Relaxed structures: Fm-3m ScSe(100) on P6/mmm YGa2(10-11)

9 cells of ScSe(100) on 6 of YGa2(10-11), with [011] along [11-2-3]; the film is strained by +3.4% and −1.3% in the plane and +0.0% along its normal. The learned potential PET-MAD placed the film on the substrate, for up to three pairs of terminations. DFT then relaxed up to 6 Å on each side of the interface, with the rest of the substrate held and the rest of the film rigid, and the same atoms of each slab alone.

The interface (60 Ga, 45 Sc, 45 Se and 30 Y atoms), relaxed in r2SCAN+rVV10:
180
Lattice="-4.1638 10.9363 0 -12.4914 0 0 0 0 38.4" pbc="T T F"
Ga -10.42 3.343 6.697
Ga -6.256 3.343 6.697
Ga -2.092 3.343 6.697
Ga -12.502 8.811 6.697
Ga -8.338 8.811 6.697
Ga -4.174 8.811 6.697
Y -12.502 1.321 7.096
Y -8.338 1.321 7.096
Y -4.175 1.321 7.096
Y -14.584 6.789 7.096
Y -10.42 6.789 7.096
Y -6.256 6.789 7.096
Ga -12.501 4.479 7.348
Ga -8.337 4.479 7.348
Ga -4.174 4.479 7.348
Ga -14.583 9.947 7.348
Ga -10.419 9.947 7.348
Ga -6.255 9.947 7.348
Ga -10.414 0.596 9.281
Ga -6.25 0.596 9.281
Ga -2.086 0.596 9.281
Ga -12.496 6.064 9.281
Ga -8.332 6.064 9.281
Ga -4.168 6.064 9.281
Y -10.41 3.807 9.783
Y -6.246 3.807 9.783
Y -2.082 3.807 9.783
Y -12.492 9.275 9.783
Y -8.328 9.275 9.783
Y -4.164 9.275 9.783
Ga -12.496 1.441 10.208
Ga -8.332 1.441 10.208
Ga -4.168 1.441 10.208
Ga -14.578 6.91 10.208
Ga -10.414 6.91 10.208
Ga -6.25 6.91 10.208
Ga -12.491 3.05 11.998
Ga -8.328 3.05 11.998
Ga -4.164 3.05 11.998
Ga -14.573 8.518 11.998
Ga -10.409 8.518 11.998
Ga -6.246 8.518 11.998
Y -10.409 0.712 12.45
Y -6.246 0.712 12.45
Y -2.082 0.712 12.45
Y -12.491 6.18 12.45
Y -8.328 6.18 12.45
Y -4.164 6.18 12.45
Ga -10.409 3.843 12.901
Ga -6.246 3.843 12.901
Ga -2.082 3.843 12.901
Ga -12.491 9.311 12.901
Ga -8.328 9.311 12.901
Ga -4.164 9.311 12.901
Ga -4.173 0.003 14.671
Ga -6.22 5.449 14.69
Ga -10.404 5.474 14.675
Ga -2.095 5.467 14.671
Ga -16.631 10.931 14.674
Ga -12.487 10.926 14.668
Y -12.486 3.074 15.141
Y -4.163 3.076 15.123
Y -14.569 8.547 15.144
Y -10.411 8.551 15.126
Y -8.329 3.078 15.168
Y -6.239 8.533 15.166
Ga -2.076 0.711 15.64
Ga -10.395 0.795 15.637
Ga -6.252 0.826 15.607
Ga -12.499 6.232 15.626
Ga -4.157 6.292 15.645
Ga -8.315 6.197 15.65
Ga -2.05 2.367 17.448
Ga -8.27 7.86 17.448
Ga -12.524 7.8 17.53
Ga -6.287 2.277 17.637
Ga -10.339 2.218 17.722
Ga -4.146 7.693 17.749
Y -12.5 0.15 17.811
Y -6.197 5.486 17.846
Y -12.423 10.919 17.798
Y -4.167 0.093 17.855
Y -14.548 5.494 17.855
Y -10.417 5.622 17.856
Ga -4.134 3.414 18.072
Ga -12.425 3.507 18.092
Ga -10.369 8.88 18.073
Ga -8.319 3.604 18.2
Ga -14.569 9.036 18.159
Ga -6.186 9.045 18.164
Sc -2.688 2.791 20.391
Sc -12.905 7.81 20.395
Sc -10.305 0.39 20.534
Sc -6.583 1.837 20.503
Se -4.12 0.445 20.735
Se -12.829 1.474 20.695
Se -10.58 6.4 20.71
Sc -4.294 6.653 20.669
Sc -9.418 8.86 20.652
Sc -11.807 4.003 20.803
Se -5.519 4.255 20.786
Sc -8.136 5.21 20.834
Se -14.296 5.396 20.752
Se -6.906 7.619 20.781
Se -11.925 10.31 20.753
Se -15.668 8.981 20.944
Sc -5.824 10.079 20.86
Se -9.232 2.8 20.953
Se -10.35 0.449 23.45
Sc -12.872 1.609 23.409
Se -6.618 1.674 23.426
Se -2.952 2.89 23.371
Sc -10.562 6.478 23.425
Se -13.11 7.754 23.394
Se -9.443 8.95 23.44
Sc -4.064 0.434 23.45
Se -11.77 4.074 23.499
Sc -5.585 4.157 23.469
Sc -14.283 5.322 23.464
Se -8.067 5.323 23.516
Se -4.317 6.52 23.47
Sc -6.831 7.702 23.463
Sc -12.011 10.217 23.462
Se -5.762 10.162 23.524
Sc -9.18 2.897 23.556
Sc -15.758 8.988 23.555
Sc -10.355 0.451 26.202
Se -4.109 0.451 26.202
Se -12.899 1.666 26.202
Sc -6.654 1.666 26.202
Se -9.198 2.882 26.202
Sc -2.953 2.882 26.202
Sc -11.743 4.097 26.202
Se -5.497 4.097 26.202
Se -14.287 5.312 26.202
Sc -8.042 5.312 26.202
Se -10.586 6.527 26.202
Sc -4.34 6.527 26.202
Sc -13.131 7.742 26.202
Se -6.885 7.742 26.202
Se -15.675 8.957 26.202
Sc -9.43 8.957 26.202
Se -11.974 10.172 26.202
Sc -5.728 10.172 26.202
Se -10.354 0.441 28.847
Se -6.653 1.656 28.847
Se -2.952 2.871 28.847
Se -11.742 4.087 28.847
Se -8.041 5.302 28.847
Se -4.34 6.517 28.847
Se -13.13 7.732 28.847
Se -9.429 8.947 28.847
Se -5.728 10.162 28.847
Sc -4.105 0.44 28.982
Sc -12.896 1.655 28.982
Sc -9.194 2.87 28.982
Sc -5.493 4.085 28.982
Sc -14.284 5.3 28.982
Sc -10.582 6.515 28.982
Sc -6.881 7.73 28.982
Sc -15.671 8.946 28.982
Sc -11.97 10.161 28.982
Sc -10.347 0.44 31.409
Sc -6.646 1.655 31.409
Sc -2.945 2.871 31.409
Sc -11.735 4.086 31.409
Sc -8.034 5.301 31.409
Sc -4.333 6.516 31.409
Sc -13.123 7.731 31.409
Sc -9.422 8.946 31.409
Sc -5.72 10.162 31.409
Se -4.103 0.44 31.757
Se -12.893 1.655 31.757
Se -9.192 2.87 31.757
Se -5.491 4.085 31.757
Se -14.281 5.3 31.757
Se -10.58 6.516 31.757
Se -6.879 7.731 31.757
Se -15.669 8.946 31.757
Se -11.968 10.161 31.757

The strained slab of Fm-3m ScSe(100) alone (45 Sc and 45 Se atoms), relaxed in r2SCAN+rVV10:
90
Lattice="-4.1638 10.9363 0 -12.4914 0 0 0 0 25.6" pbc="T T F"
Se -4.104 0.448 7.131
Se -12.895 1.663 7.13
Se -9.194 2.878 7.131
Se -5.492 4.093 7.13
Se -14.284 5.309 7.13
Se -10.581 6.523 7.131
Se -6.881 7.739 7.131
Se -15.67 8.954 7.131
Se -11.97 10.169 7.13
Sc -10.351 0.448 7.577
Sc -6.649 1.663 7.577
Sc -2.947 2.878 7.576
Sc -11.74 4.094 7.577
Sc -8.035 5.307 7.577
Sc -4.338 6.524 7.577
Sc -13.125 7.738 7.577
Sc -9.427 8.955 7.576
Sc -5.723 10.168 7.577
Sc -4.108 0.45 9.916
Sc -12.896 1.663 9.916
Sc -9.193 2.878 9.916
Sc -5.496 4.095 9.916
Sc -14.282 5.309 9.916
Sc -10.586 6.526 9.916
Sc -6.878 7.738 9.916
Sc -15.674 8.955 9.916
Sc -11.97 10.17 9.916
Se -10.351 0.449 10.155
Se -6.651 1.664 10.156
Se -2.95 2.88 10.155
Se -11.739 4.094 10.155
Se -8.041 5.31 10.155
Se -4.336 6.524 10.156
Se -13.129 7.741 10.156
Se -9.425 8.954 10.155
Se -5.727 10.171 10.155
Sc -10.353 0.454 12.807
Se -4.108 0.454 12.807
Se -12.898 1.669 12.807
Sc -6.652 1.669 12.807
Se -9.197 2.884 12.807
Sc -2.951 2.884 12.807
Sc -11.741 4.099 12.807
Se -5.496 4.099 12.807
Se -14.286 5.314 12.807
Sc -8.04 5.314 12.807
Se -10.585 6.529 12.807
Sc -4.339 6.529 12.807
Sc -13.129 7.744 12.807
Se -6.884 7.744 12.807
Se -15.674 8.96 12.807
Sc -9.428 8.96 12.807
Se -11.973 10.175 12.807
Sc -5.727 10.175 12.807
Se -10.353 0.443 15.452
Se -6.652 1.659 15.452
Se -2.95 2.874 15.452
Se -11.741 4.089 15.452
Se -8.039 5.304 15.452
Se -4.338 6.519 15.452
Se -13.129 7.734 15.452
Se -9.427 8.949 15.452
Se -5.726 10.165 15.452
Sc -4.104 0.442 15.587
Sc -12.894 1.657 15.587
Sc -9.193 2.872 15.587
Sc -5.492 4.087 15.587
Sc -14.282 5.303 15.587
Sc -10.581 6.518 15.587
Sc -6.88 7.733 15.587
Sc -15.67 8.948 15.587
Sc -11.969 10.163 15.587
Sc -10.346 0.443 18.014
Sc -6.644 1.658 18.014
Sc -2.943 2.873 18.014
Sc -11.733 4.088 18.014
Sc -8.032 5.303 18.014
Sc -4.331 6.518 18.014
Sc -13.121 7.734 18.014
Sc -9.42 8.949 18.014
Sc -5.719 10.164 18.014
Se -4.101 0.442 18.361
Se -12.892 1.657 18.361
Se -9.191 2.872 18.361
Se -5.489 4.088 18.361
Se -14.28 5.303 18.361
Se -10.579 6.518 18.361
Se -6.877 7.733 18.361
Se -15.668 8.948 18.361
Se -11.966 10.163 18.361
